Relaxed structures from a DFT study of NO on Se's site in free-standing monolayer 2H-MoSe2

They can include metastable forms and reference structures, such as a clean host or a free molecule. Learned potentials proposed many of the starting structures, and made any amorphous part.

A slab (Mo36NOSe71, charge +1), relaxed in HSE06:
109
Lattice="19.6876 0 0 -9.8438 17.05 0 0 0 19" pbc="T T F"
Se -0.015 1.903 7.624
Se 3.304 1.896 7.718
Se -8.193 16.082 7.718
Se 6.573 1.897 7.767
Se 9.846 1.896 7.788
Se 13.119 1.888 7.8
Se 4.925 4.746 7.774
Se 8.206 4.741 7.786
Se 11.489 4.739 7.797
Se 14.777 4.73 7.806
Se 1.637 4.753 7.756
Se -3.279 7.586 7.801
Se 0.005 7.588 7.793
Se 3.285 7.577 7.795
Se 6.564 7.581 7.792
Se 9.843 7.578 7.793
Se 13.125 7.573 7.797
Se -4.922 10.417 7.789
Se -1.635 10.419 7.795
Se 1.648 10.419 7.796
Se 4.926 10.417 7.799
Se 8.201 10.417 7.792
Se 11.482 10.414 7.787
Se -6.56 13.251 7.768
Se -3.274 13.254 7.779
Se 0.007 13.257 7.791
Se 3.285 13.255 7.796
Se 6.565 13.259 7.795
Se 9.837 13.254 7.774
Se -4.906 16.094 7.751
Se -1.631 16.1 7.779
Se 1.644 16.099 7.795
Se 4.915 16.093 7.793
Se 8.187 16.098 7.756
Se 16.435 1.906 7.862
Se -1.636 4.706 7.862
Mo 0.021 0.036 9.339
Mo 1.62 2.806 9.339
Mo 3.277 0.002 9.376
Mo 6.56 0.001 9.416
Mo 9.843 0 9.438
Mo 4.915 2.84 9.405
Mo 8.199 2.843 9.433
Mo 11.48 2.842 9.446
Mo 0.017 5.693 9.446
Mo 3.273 5.663 9.43
Mo 6.561 5.681 9.436
Mo 9.844 5.684 9.444
Mo -4.925 8.528 9.446
Mo 1.645 8.524 9.447
Mo 4.924 8.519 9.447
Mo 8.204 8.524 9.445
Mo 11.484 8.525 9.444
Mo -6.566 11.37 9.433
Mo -3.282 11.367 9.438
Mo 0.004 11.366 9.445
Mo 3.286 11.364 9.449
Mo 6.569 11.368 9.447
Mo 9.845 11.369 9.436
Mo -8.205 14.215 9.405
Mo -4.924 14.21 9.416
Mo -1.64 14.208 9.433
Mo 1.644 14.205 9.445
Mo 4.925 14.205 9.447
Mo 8.217 14.226 9.43
Mo 6.563 17.03 9.446
Mo -1.512 2.767 9.531
Mo 14.744 2.834 9.463
Mo -3.285 5.705 9.463
Mo 13.131 5.68 9.453
Mo -1.635 8.527 9.45
Mo 3.282 17.044 9.45
N 0.138 1.815 10.361
Se 3.24 1.887 11.028
Se -8.217 16.142 11.029
Se 6.544 1.892 11.07
Se 9.831 1.894 11.09
Se 13.099 1.883 11.107
Se 16.366 1.861 11.076
Se 1.628 4.659 11.065
Se 4.917 4.718 11.076
Se 8.197 4.732 11.089
Se 11.48 4.737 11.098
Se 14.765 4.736 11.118
Se -1.632 4.787 11.076
Se -3.285 7.606 11.107
Se 0.014 7.586 11.104
Se 3.282 7.554 11.091
Se 6.564 7.57 11.095
Se 9.843 7.578 11.097
Se 13.122 7.581 11.098
Se -4.928 10.431 11.09
Se -1.64 10.428 11.095
Se 1.645 10.419 11.099
Se 4.928 10.416 11.099
Se 8.21 10.422 11.095
Se 11.485 10.426 11.089
Se -6.57 13.278 11.07
Se -3.29 13.27 11.08
Se -0.003 13.263 11.092
Se 3.284 13.257 11.099
Se 6.583 13.272 11.091
Se 9.857 13.275 11.076
Se -4.941 16.114 11.053
Se -1.653 16.106 11.08
Se 1.634 16.099 11.095
Se 4.922 16.087 11.104
Se 8.263 16.152 11.065
O -0.555 2.215 11.376

A slab (Mo36NOSe71, charge +1, net moment 2 μB), relaxed in HSE06:
109
Lattice="19.6876 0 0 -9.8438 17.05 0 0 0 19" pbc="T T F"
Se 0.001 1.894 7.473
Se 3.284 1.904 7.555
Se 6.563 1.901 7.591
Se 9.844 1.898 7.596
Se 13.127 1.9 7.592
Se 16.407 1.903 7.559
Se -1.649 4.732 7.556
Se 1.65 4.733 7.555
Se 4.927 4.739 7.585
Se 8.206 4.739 7.598
Se 11.483 4.739 7.599
Se 14.762 4.738 7.584
Se -3.285 7.574 7.591
Se 0.001 7.578 7.58
Se 3.287 7.574 7.591
Se 6.567 7.578 7.598
Se 9.844 7.578 7.6
Se 13.122 7.578 7.598
Se -4.925 10.417 7.596
Se -1.642 10.418 7.593
Se 1.644 10.418 7.593
Se 4.926 10.417 7.597
Se 8.205 10.417 7.599
Se 11.483 10.416 7.598
Se -6.568 13.259 7.591
Se -3.283 13.26 7.593
Se 0.001 13.261 7.593
Se 3.284 13.26 7.593
Se 6.569 13.259 7.592
Se 9.844 13.256 7.584
Se -8.21 16.097 7.555
Se -4.921 16.103 7.58
Se -1.64 16.106 7.593
Se 1.641 16.105 7.593
Se 4.921 16.102 7.58
Se 8.211 16.098 7.56
Mo 0.004 0.042 9.183
Mo 3.262 0.012 9.212
Mo 6.554 0.005 9.238
Mo 9.844 0.003 9.244
Mo 13.135 0.004 9.238
Mo 16.423 0.009 9.215
Mo -1.602 2.824 9.183
Mo 1.606 2.821 9.179
Mo 4.905 2.845 9.233
Mo 8.2 2.844 9.247
Mo 11.488 2.844 9.247
Mo 14.784 2.846 9.234
Mo 0.001 5.66 9.212
Mo 3.276 5.666 9.233
Mo 6.56 5.681 9.247
Mo 13.13 5.681 9.247
Mo 16.412 5.665 9.233
Mo -1.639 8.515 9.238
Mo 1.641 8.515 9.238
Mo 4.923 8.521 9.247
Mo 14.766 8.521 9.246
Mo -3.284 11.365 9.244
Mo 0.001 11.364 9.242
Mo 3.285 11.365 9.245
Mo 6.567 11.368 9.247
Mo 9.845 11.371 9.247
Mo 13.122 11.368 9.247
Mo -4.929 14.214 9.238
Mo -1.643 14.21 9.242
Mo 1.643 14.21 9.243
Mo 4.931 14.214 9.239
Mo 8.216 14.221 9.234
Mo 11.472 14.222 9.233
Mo 9.844 5.685 9.252
Mo 8.205 8.524 9.252
Mo 11.484 8.524 9.252
N 0.003 1.895 10.304
Se 3.232 1.897 10.864
Se 6.547 1.897 10.889
Se 9.844 1.895 10.897
Se 13.141 1.897 10.889
Se 16.455 1.895 10.864
Se -1.617 4.695 10.865
Se 1.619 4.691 10.864
Se 4.913 4.73 10.893
Se 8.2 4.735 10.9
Se 11.488 4.735 10.9
Se 14.776 4.731 10.894
Se -3.275 7.562 10.888
Se 0.001 7.552 10.879
Se 3.276 7.562 10.889
Se 6.561 7.575 10.9
Se 9.844 7.578 10.905
Se 13.128 7.575 10.9
Se -4.922 10.419 10.897
Se -1.64 10.412 10.891
Se 1.641 10.412 10.891
Se 4.923 10.419 10.897
Se 8.205 10.423 10.9
Se 11.484 10.423 10.9
Se -6.572 13.274 10.888
Se -3.287 13.265 10.891
Se 0 13.261 10.892
Se 3.288 13.265 10.891
Se 6.573 13.273 10.889
Se 9.845 13.272 10.894
Se -8.227 16.143 10.865
Se -4.944 16.116 10.879
Se -1.647 16.106 10.891
Se 1.647 16.106 10.891
Se 4.942 16.114 10.881
Se 8.229 16.144 10.864
O -0.017 1.887 11.527

A slab (Mo36NOSe71, net moment 1 μB), relaxed in HSE06:
109
Lattice="19.6876 0 0 -9.8438 17.05 0 0 0 19" pbc="T T F"
Se -0.007 1.898 7.45
Se 3.289 1.894 7.577
Se 6.564 1.896 7.625
Se 9.844 1.896 7.638
Se 13.126 1.897 7.629
Se 16.407 1.901 7.59
Se -1.646 4.731 7.591
Se 1.642 4.745 7.572
Se 4.925 4.738 7.615
Se 8.205 4.736 7.637
Se 11.485 4.736 7.639
Se 14.766 4.736 7.623
Se -3.283 7.576 7.629
Se -0.001 7.586 7.612
Se 3.283 7.577 7.625
Se 6.564 7.578 7.635
Se 9.845 7.577 7.641
Se 13.125 7.577 7.639
Se -4.923 10.418 7.638
Se -1.642 10.42 7.633
Se 1.642 10.421 7.631
Se 4.924 10.418 7.635
Se 8.204 10.417 7.635
Se 11.485 10.417 7.637
Se -6.563 13.259 7.626
Se -3.281 13.259 7.633
Se 0 13.261 7.635
Se 3.28 13.259 7.631
Se 6.565 13.26 7.625
Se 9.844 13.258 7.616
Se -8.2 16.097 7.577
Se -4.915 16.098 7.612
Se -1.639 16.103 7.633
Se 1.639 16.103 7.633
Se 4.914 16.099 7.612
Se 8.196 16.097 7.573
Mo 3.269 0.007 9.237
Mo 16.422 0.003 9.238
Mo -0.009 0.068 9.175
Mo -1.576 2.803 9.199
Mo 1.578 2.815 9.174
Mo 0.005 5.669 9.238
Mo 6.554 0.002 9.274
Mo 9.844 0.001 9.285
Mo 13.133 0.001 9.275
Mo 4.901 2.842 9.257
Mo 8.198 2.841 9.284
Mo 11.49 2.841 9.286
Mo 14.785 2.839 9.266
Mo -3.27 5.668 9.266
Mo 3.269 5.663 9.258
Mo 6.557 5.68 9.28
Mo 9.844 5.682 9.29
Mo 13.132 5.679 9.285
Mo -4.919 8.52 9.286
Mo -1.638 8.517 9.275
Mo 1.639 8.518 9.272
Mo 4.92 8.52 9.282
Mo 8.203 8.525 9.289
Mo 11.485 8.525 9.29
Mo -6.565 11.371 9.284
Mo -3.282 11.366 9.285
Mo 0 11.365 9.283
Mo 3.283 11.366 9.283
Mo 6.566 11.371 9.282
Mo 9.844 11.373 9.28
Mo -8.214 14.226 9.257
Mo -4.928 14.214 9.274
Mo -1.642 14.209 9.284
Mo 1.643 14.209 9.283
Mo 4.927 14.213 9.272
Mo 8.214 14.229 9.258
N 0.072 1.854 10.305
Se 3.205 1.902 10.874
Se 6.535 1.897 10.921
Se 9.842 1.895 10.935
Se 13.147 1.894 10.925
Se 16.472 1.89 10.882
Se -1.604 4.682 10.882
Se 1.608 4.665 10.88
Se 4.901 4.724 10.917
Se 8.195 4.734 10.935
Se 11.49 4.734 10.937
Se 14.786 4.724 10.925
Se 0.003 7.549 10.912
Se -3.27 7.558 10.925
Se 3.271 7.553 10.919
Se 6.557 7.573 10.934
Se 9.843 7.578 10.94
Se 13.13 7.574 10.938
Se -4.923 10.42 10.935
Se -1.639 10.411 10.93
Se 1.641 10.41 10.929
Se 4.923 10.418 10.932
Se 8.204 10.427 10.934
Se 11.482 10.427 10.935
Se -6.579 13.283 10.921
Se -3.289 13.266 10.93
Se 0 13.261 10.933
Se 3.29 13.265 10.929
Se 6.579 13.283 10.919
Se 9.844 13.285 10.918
Se -4.949 16.118 10.912
Se -1.65 16.107 10.93
Se 1.648 16.106 10.93
Se 4.948 16.114 10.912
Se -8.249 16.165 10.874
Se 8.248 16.166 10.88
O -0.069 1.936 11.55

A slab (Mo36NOSe71, charge -1), relaxed in r2SCAN+rVV10:
109
Lattice="19.822 0 0 -9.911 17.1663 0 0 0 19" pbc="T T F"
Se 0.001 1.907 7.415
Se 3.318 1.901 7.574
Se 6.61 1.905 7.642
Se 13.213 1.905 7.64
Se 16.506 1.902 7.573
Se -1.654 4.782 7.573
Se 1.654 4.782 7.574
Se 4.954 4.767 7.631
Se 14.868 4.767 7.63
Se -3.303 7.632 7.641
Se 0.001 7.642 7.625
Se 3.303 7.631 7.641
Se -6.604 13.35 7.641
Se 6.605 13.35 7.641
Se 9.911 13.353 7.63
Se -8.248 16.203 7.574
Se -4.944 16.206 7.625
Se 4.945 16.206 7.624
Se 8.248 16.203 7.574
Se 9.911 1.906 7.658
Se 8.259 4.766 7.657
Se 11.563 4.766 7.656
Se 6.606 7.63 7.657
Se 9.911 7.629 7.662
Se 13.216 7.63 7.656
Se -4.954 10.491 7.658
Se -1.652 10.494 7.653
Se 1.652 10.494 7.653
Se 4.955 10.49 7.658
Se 8.258 10.491 7.656
Se 11.564 10.491 7.656
Se -3.3 13.349 7.653
Se 3.301 13.349 7.653
Se 0 13.351 7.657
Se -1.648 16.21 7.653
Se 1.649 16.21 7.653
Mo 3.291 0.007 9.247
Mo 16.532 0.008 9.246
Mo 0 0.083 9.162
Mo -1.578 2.819 9.161
Mo 1.58 2.818 9.162
Mo 0 5.706 9.247
Mo 6.601 -0.001 9.298
Mo 9.911 -0.002 9.312
Mo 13.222 0 9.297
Mo 4.93 2.853 9.273
Mo 8.252 2.858 9.31
Mo 11.571 2.858 9.309
Mo 14.893 2.853 9.272
Mo -3.284 5.703 9.272
Mo 3.284 5.703 9.273
Mo 6.598 5.716 9.305
Mo 9.911 5.719 9.315
Mo 13.224 5.716 9.304
Mo -4.949 8.578 9.309
Mo -1.648 8.577 9.297
Mo 1.649 8.577 9.298
Mo 4.949 8.578 9.31
Mo 8.257 8.584 9.315
Mo 11.565 8.584 9.315
Mo -3.302 11.444 9.312
Mo 0 11.443 9.312
Mo 3.303 11.444 9.312
Mo -6.608 11.452 9.31
Mo 6.609 11.452 9.31
Mo 9.911 11.454 9.304
Mo -8.265 14.331 9.273
Mo -4.959 14.311 9.298
Mo -1.652 14.305 9.312
Mo 1.653 14.305 9.312
Mo 4.959 14.311 9.297
Mo 8.266 14.331 9.273
N 0 1.907 10.323
Se 3.2 1.915 10.889
Se 13.251 1.908 10.95
Se 16.623 1.916 10.888
Se -1.607 4.674 10.888
Se 1.607 4.674 10.888
Se 4.923 4.749 10.941
Se 14.899 4.749 10.939
Se -3.286 7.597 10.95
Se 0 7.588 10.937
Se 9.911 13.389 10.94
Se -4.99 16.232 10.938
Se 4.991 16.233 10.936
Se -8.318 16.298 10.888
Se 8.318 16.298 10.889
Se 6.572 1.908 10.951
Se 9.912 1.907 10.966
Se 8.249 4.764 10.966
Se 11.574 4.764 10.966
Se 3.287 7.598 10.951
Se 6.599 7.622 10.966
Se 9.911 7.629 10.971
Se 13.224 7.621 10.966
Se -4.955 10.49 10.966
Se -1.65 10.478 10.964
Se 1.651 10.479 10.964
Se 4.956 10.49 10.966
Se 8.261 10.502 10.966
Se 11.561 10.502 10.966
Se -6.626 13.381 10.951
Se -3.313 13.358 10.964
Se 0.001 13.351 10.969
Se 3.314 13.358 10.964
Se 6.626 13.382 10.95
Se -1.662 16.217 10.964
Se 1.663 16.217 10.964
O -0.003 1.907 11.585

A slab (Mo36NOSe71, charge -1), relaxed in HSE06:
109
Lattice="19.6876 0 0 -9.8438 17.05 0 0 0 19" pbc="T T F"
Se 0 1.894 7.422
Se 3.294 1.888 7.581
Se 6.565 1.892 7.647
Se 13.124 1.892 7.648
Se 16.394 1.888 7.582
Se 4.922 4.736 7.635
Se 14.767 4.736 7.636
Se -1.641 4.75 7.582
Se 1.641 4.75 7.582
Se -3.28 7.58 7.648
Se 0 7.591 7.631
Se 3.281 7.58 7.648
Se -6.56 13.26 7.647
Se 6.56 13.261 7.648
Se 9.844 13.262 7.636
Se -8.191 16.095 7.582
Se -4.909 16.096 7.631
Se 4.91 16.096 7.631
Se 8.191 16.095 7.582
Se 9.844 1.894 7.664
Se 8.204 4.735 7.662
Se 11.485 4.735 7.662
Se 6.562 7.579 7.662
Se 9.844 7.578 7.667
Se 13.127 7.579 7.662
Se -4.921 10.42 7.664
Se -1.64 10.423 7.66
Se 1.641 10.423 7.66
Se 4.922 10.42 7.664
Se 8.202 10.42 7.662
Se 11.486 10.42 7.662
Se -3.277 13.259 7.66
Se 0.001 13.261 7.664
Se 3.278 13.259 7.66
Se -1.636 16.101 7.66
Se 1.638 16.101 7.66
Mo 3.27 0.006 9.246
Mo 16.418 0.007 9.247
Mo 0 0.086 9.163
Mo -1.565 2.798 9.163
Mo 1.566 2.798 9.163
Mo 0 5.67 9.247
Mo 6.556 0 9.296
Mo 9.844 -0.001 9.311
Mo 13.132 0 9.297
Mo 4.896 2.836 9.271
Mo 8.196 2.839 9.308
Mo 11.492 2.839 9.308
Mo 14.792 2.836 9.272
Mo -3.263 5.664 9.272
Mo 3.264 5.663 9.272
Mo 6.554 5.678 9.303
Mo 9.844 5.681 9.314
Mo 13.134 5.678 9.303
Mo -4.916 8.52 9.308
Mo -1.637 8.519 9.297
Mo 1.637 8.519 9.297
Mo 4.917 8.52 9.308
Mo 8.202 8.526 9.314
Mo 11.487 8.526 9.314
Mo -6.564 11.374 9.308
Mo -3.28 11.367 9.312
Mo 0 11.365 9.312
Mo 3.281 11.367 9.312
Mo 6.565 11.374 9.308
Mo 9.844 11.377 9.303
Mo -8.211 14.233 9.271
Mo -4.925 14.214 9.296
Mo -1.641 14.209 9.312
Mo 1.642 14.209 9.312
Mo 4.926 14.214 9.297
Mo 8.212 14.234 9.272
N 0.001 1.894 10.321
Se 3.18 1.902 10.88
Se 6.527 1.896 10.941
Se 13.161 1.896 10.941
Se 16.509 1.903 10.881
Se -1.596 4.643 10.881
Se 1.597 4.643 10.88
Se 4.891 4.717 10.932
Se 14.798 4.718 10.932
Se -3.265 7.545 10.941
Se 0 7.538 10.93
Se 3.265 7.545 10.941
Se -6.582 13.291 10.941
Se 6.583 13.291 10.941
Se 9.844 13.298 10.932
Se -4.955 16.122 10.929
Se 4.956 16.122 10.93
Se -8.261 16.187 10.88
Se 8.262 16.187 10.881
Se 9.844 1.896 10.958
Se 8.193 4.732 10.957
Se 11.496 4.732 10.957
Se 6.554 7.57 10.957
Se 9.844 7.578 10.963
Se 13.134 7.57 10.957
Se -4.923 10.419 10.958
Se -1.64 10.408 10.956
Se 1.64 10.408 10.956
Se 4.923 10.419 10.958
Se 8.206 10.431 10.957
Se 11.483 10.431 10.957
Se -3.291 13.267 10.956
Se 0 13.261 10.961
Se 3.291 13.267 10.956
Se -1.651 16.108 10.956
Se 1.651 16.108 10.956
O 0 1.895 11.578

A slab (Mo36NOSe71, charge -2, net moment 1 μB), relaxed in r2SCAN+rVV10:
109
Lattice="19.822 0 0 -9.911 17.1663 0 0 0 19" pbc="T T F"
Se 0.001 1.907 7.413
Se 3.316 1.902 7.574
Se 6.61 1.905 7.644
Se 13.213 1.905 7.643
Se 16.507 1.901 7.574
Se -1.653 4.781 7.573
Se 1.654 4.78 7.574
Se 4.955 4.767 7.633
Se 14.87 4.767 7.634
Se -3.302 7.631 7.644
Se 0.001 7.641 7.626
Se 3.303 7.631 7.644
Se 6.606 13.35 7.643
Se -6.604 13.351 7.644
Se 9.912 13.353 7.633
Se -8.248 16.203 7.573
Se -4.944 16.206 7.626
Se 4.946 16.206 7.628
Se 8.249 16.204 7.574
Se 9.913 1.906 7.662
Se 8.259 4.766 7.661
Se 11.564 4.766 7.661
Se 6.606 7.629 7.661
Se 9.912 7.629 7.667
Se 13.216 7.63 7.66
Se -4.954 10.49 7.663
Se -1.652 10.494 7.657
Se 1.653 10.493 7.657
Se 4.957 10.491 7.662
Se 8.259 10.491 7.661
Se 11.565 10.49 7.66
Se -3.299 13.348 7.657
Se 3.301 13.349 7.657
Se 0.002 13.351 7.662
Se -1.648 16.211 7.657
Se 1.65 16.21 7.657
Mo 3.289 0.007 9.245
Mo 16.536 0.009 9.245
Mo 0.001 0.086 9.16
Mo -1.576 2.817 9.16
Mo 1.577 2.817 9.16
Mo 0 5.704 9.245
Mo 6.599 0 9.298
Mo 9.912 -0.001 9.314
Mo 13.224 0.002 9.298
Mo 4.928 2.852 9.273
Mo 8.252 2.856 9.311
Mo 11.573 2.857 9.311
Mo 14.895 2.85 9.273
Mo -3.28 5.701 9.272
Mo 3.283 5.701 9.273
Mo 6.597 5.715 9.306
Mo 9.911 5.719 9.318
Mo 13.227 5.717 9.306
Mo -4.948 8.575 9.311
Mo -1.646 8.575 9.298
Mo 1.649 8.574 9.298
Mo 4.949 8.578 9.311
Mo 8.258 8.583 9.318
Mo 11.566 8.584 9.317
Mo -3.302 11.444 9.314
Mo 0 11.442 9.314
Mo 3.305 11.444 9.314
Mo -6.609 11.453 9.311
Mo 6.61 11.453 9.311
Mo 9.914 11.456 9.306
Mo -8.264 14.335 9.272
Mo -4.959 14.312 9.298
Mo -1.652 14.305 9.314
Mo 1.655 14.306 9.314
Mo 4.963 14.311 9.298
Mo 8.265 14.334 9.273
N 0.001 1.907 10.322
Se 3.198 1.915 10.885
Se 6.571 1.907 10.948
Se 13.253 1.909 10.95
Se 16.625 1.915 10.886
Se -1.606 4.672 10.886
Se 1.606 4.671 10.885
Se 4.922 4.748 10.938
Se 14.903 4.748 10.937
Se -3.285 7.595 10.948
Se 0.001 7.586 10.935
Se 3.286 7.596 10.949
Se -6.627 13.384 10.948
Se 6.628 13.382 10.95
Se 9.913 13.392 10.937
Se -4.992 16.234 10.935
Se 4.995 16.234 10.934
Se -8.319 16.299 10.886
Se 8.32 16.3 10.886
Se 9.913 1.908 10.966
Se 8.247 4.763 10.965
Se 11.576 4.763 10.965
Se 6.598 7.62 10.965
Se 9.912 7.629 10.971
Se 13.225 7.621 10.966
Se -4.955 10.489 10.964
Se -1.651 10.477 10.963
Se 1.652 10.476 10.963
Se 4.958 10.49 10.966
Se 8.262 10.503 10.965
Se 11.562 10.501 10.966
Se -3.314 13.357 10.963
Se 0.002 13.351 10.968
Se 3.315 13.358 10.963
Se -1.663 16.218 10.963
Se 1.665 16.217 10.963
O 0.001 1.907 11.587

A slab (Mo36NOSe71, net moment 1 μB), relaxed in r2SCAN+rVV10:
109
Lattice="19.822 0 0 -9.911 17.1663 0 0 0 19" pbc="T T F"
Se -0.037 1.927 7.158
Se 16.596 1.899 8.16
Se 3.214 1.916 8.441
Se 6.578 1.915 8.418
Se 9.914 1.914 8.394
Se 13.251 1.922 8.355
Se -1.61 4.712 8.39
Se 1.626 4.708 8.443
Se 14.881 4.745 8.359
Se 4.933 4.762 8.428
Se 8.248 4.769 8.412
Se 11.563 4.77 8.385
Se -3.294 7.615 8.388
Se 0.003 7.6 8.42
Se 3.293 7.607 8.432
Se 6.599 7.625 8.425
Se 9.907 7.63 8.412
Se 13.216 7.619 8.398
Se -4.962 10.49 8.407
Se -1.651 10.483 8.411
Se 1.655 10.48 8.422
Se 4.956 10.486 8.423
Se 8.258 10.493 8.422
Se 11.555 10.494 8.416
Se 0.001 13.35 8.406
Se -6.631 13.37 8.42
Se -3.315 13.356 8.41
Se 3.318 13.354 8.406
Se 6.624 13.361 8.41
Se 9.9 13.37 8.42
Se -4.986 16.228 8.42
Se -1.662 16.219 8.404
Se 1.658 16.214 8.379
Se 4.998 16.218 8.365
Se -8.313 16.273 8.432
Se 8.297 16.262 8.406
N -0.011 1.888 8.999
Mo 9.924 0.006 10.045
Mo 13.248 0.014 10.009
Mo 16.537 0.125 9.974
Mo 15.006 2.797 9.954
Mo 18.149 2.76 10.006
Mo 11.597 2.864 10.032
Mo 13.231 5.691 10.038
Mo 16.53 5.684 10.026
Mo 3.269 0.01 10.088
Mo 6.594 0.005 10.067
Mo -0.029 0.087 10.115
Mo 1.536 2.824 10.125
Mo 4.92 2.861 10.083
Mo 8.26 2.86 10.061
Mo -0.012 5.684 10.079
Mo 3.284 5.7 10.095
Mo 6.599 5.715 10.079
Mo 9.916 5.715 10.06
Mo -1.655 8.564 10.062
Mo 1.643 8.569 10.082
Mo 4.949 8.577 10.083
Mo 8.258 8.581 10.077
Mo 11.567 8.574 10.065
Mo 14.872 8.565 10.052
Mo -3.307 11.441 10.062
Mo 0 11.443 10.067
Mo 13.208 11.447 10.067
Mo 3.307 11.45 10.073
Mo 6.608 11.453 10.075
Mo 9.906 11.455 10.077
Mo -4.968 14.315 10.07
Mo -1.653 14.309 10.06
Mo 1.663 14.317 10.051
Mo 4.978 14.331 10.051
Mo 8.252 14.339 10.073
Mo 11.537 14.331 10.08
O 16.548 1.915 10.989
Se 3.259 1.914 11.745
Se 6.601 1.909 11.722
Se 9.945 1.911 11.699
Se 13.326 1.919 11.651
Se -1.702 4.667 11.69
Se 14.912 4.673 11.664
Se 4.947 4.759 11.743
Se 8.267 4.76 11.723
Se 11.587 4.751 11.703
Se -3.306 7.585 11.701
Se -0.019 7.604 11.732
Se 3.293 7.621 11.742
Se 6.606 7.625 11.736
Se 9.919 7.619 11.724
Se 13.23 7.595 11.706
Se -4.957 10.476 11.714
Se -1.656 10.48 11.717
Se 1.649 10.493 11.728
Se 4.954 10.497 11.733
Se 8.257 10.494 11.733
Se 11.564 10.486 11.725
Se -6.621 13.359 11.724
Se -3.306 13.353 11.717
Se 0.008 13.363 11.713
Se 3.319 13.382 11.713
Se 6.604 13.377 11.725
Se 9.892 13.374 11.735
Se -8.297 16.231 11.747
Se -4.967 16.219 11.73
Se -1.642 16.222 11.709
Se 1.688 16.238 11.689
Se 5.01 16.298 11.671
Se 8.195 16.295 11.711
Se -0.119 1.92 11.842
Se 1.623 4.747 11.757

A slab (Mo36NOSe71, net moment 1 μB), relaxed in HSE06:
109
Lattice="19.6876 0 0 -9.8438 17.05 0 0 0 19" pbc="T T F"
Se -0.055 1.922 7.169
Se 16.475 1.884 8.179
Se 6.535 1.901 8.43
Se 9.847 1.9 8.408
Se 13.161 1.908 8.371
Se -1.602 4.684 8.399
Se 4.901 4.73 8.438
Se 8.193 4.736 8.424
Se 11.483 4.737 8.398
Se 14.778 4.712 8.372
Se -3.273 7.565 8.4
Se 0.003 7.551 8.43
Se 3.271 7.555 8.443
Se 6.555 7.573 8.435
Se 9.839 7.578 8.424
Se 13.126 7.567 8.411
Se -4.928 10.418 8.42
Se -1.64 10.412 8.423
Se 1.644 10.409 8.432
Se 4.922 10.414 8.434
Se 8.202 10.421 8.433
Se 11.477 10.422 8.427
Se -6.585 13.278 8.431
Se -3.292 13.265 8.422
Se 0.001 13.259 8.419
Se 3.295 13.263 8.419
Se 6.578 13.269 8.421
Se 9.833 13.277 8.43
Se -4.949 16.116 8.431
Se -1.65 16.108 8.418
Se 1.646 16.103 8.393
Se 4.961 16.107 8.379
Se 8.236 16.149 8.416
Se -8.252 16.159 8.441
Se 3.197 1.902 8.451
Se 1.616 4.678 8.45
N -0.011 1.878 9.002
Mo 13.156 0.012 10.018
Mo 16.423 0.121 9.981
Mo 18.027 2.74 10.006
Mo 11.517 2.846 10.039
Mo 14.903 2.78 9.963
Mo 16.416 5.646 10.031
Mo 13.14 5.652 10.044
Mo 3.25 0.008 10.091
Mo 6.55 0.004 10.072
Mo 9.856 0.005 10.052
Mo -0.026 0.087 10.112
Mo 1.526 2.804 10.123
Mo 4.888 2.843 10.086
Mo 8.204 2.84 10.067
Mo -0.011 5.647 10.08
Mo 3.263 5.66 10.097
Mo 6.555 5.676 10.083
Mo 9.849 5.677 10.066
Mo -1.643 8.506 10.066
Mo 1.632 8.511 10.085
Mo 4.916 8.518 10.086
Mo 8.202 8.522 10.081
Mo 11.488 8.516 10.07
Mo 14.771 8.507 10.057
Mo -3.285 11.363 10.068
Mo 0 11.365 10.072
Mo 3.285 11.372 10.077
Mo 6.563 11.375 10.079
Mo 9.838 11.376 10.081
Mo 13.118 11.369 10.072
Mo -4.933 14.216 10.074
Mo -1.642 14.211 10.066
Mo 1.651 14.219 10.058
Mo 4.944 14.232 10.056
Mo 8.195 14.24 10.076
Mo 11.458 14.233 10.083
O 16.438 1.901 10.987
Se 3.236 1.9 11.739
Se 6.555 1.897 11.72
Se 9.877 1.898 11.699
Se 13.232 1.906 11.652
Se -1.688 4.636 11.683
Se 14.81 4.644 11.664
Se 1.611 4.713 11.749
Se 4.913 4.727 11.74
Se 8.21 4.728 11.721
Se 11.507 4.72 11.702
Se -3.283 7.535 11.699
Se 13.14 7.543 11.704
Se -0.018 7.552 11.727
Se 3.271 7.568 11.737
Se 6.561 7.573 11.733
Se 9.851 7.568 11.722
Se -4.924 10.405 11.711
Se -1.645 10.409 11.715
Se 1.639 10.42 11.725
Se 4.921 10.424 11.729
Se 8.201 10.423 11.73
Se 11.485 10.414 11.722
Se -6.576 13.269 11.721
Se -3.284 13.262 11.716
Se 0.008 13.271 11.712
Se 3.297 13.289 11.711
Se 6.561 13.284 11.722
Se 9.825 13.283 11.73
Se -8.241 16.121 11.74
Se -4.932 16.108 11.728
Se -1.631 16.111 11.709
Se 1.675 16.126 11.69
Se 4.974 16.184 11.671
Se 8.143 16.182 11.705
Se -0.115 1.907 11.831
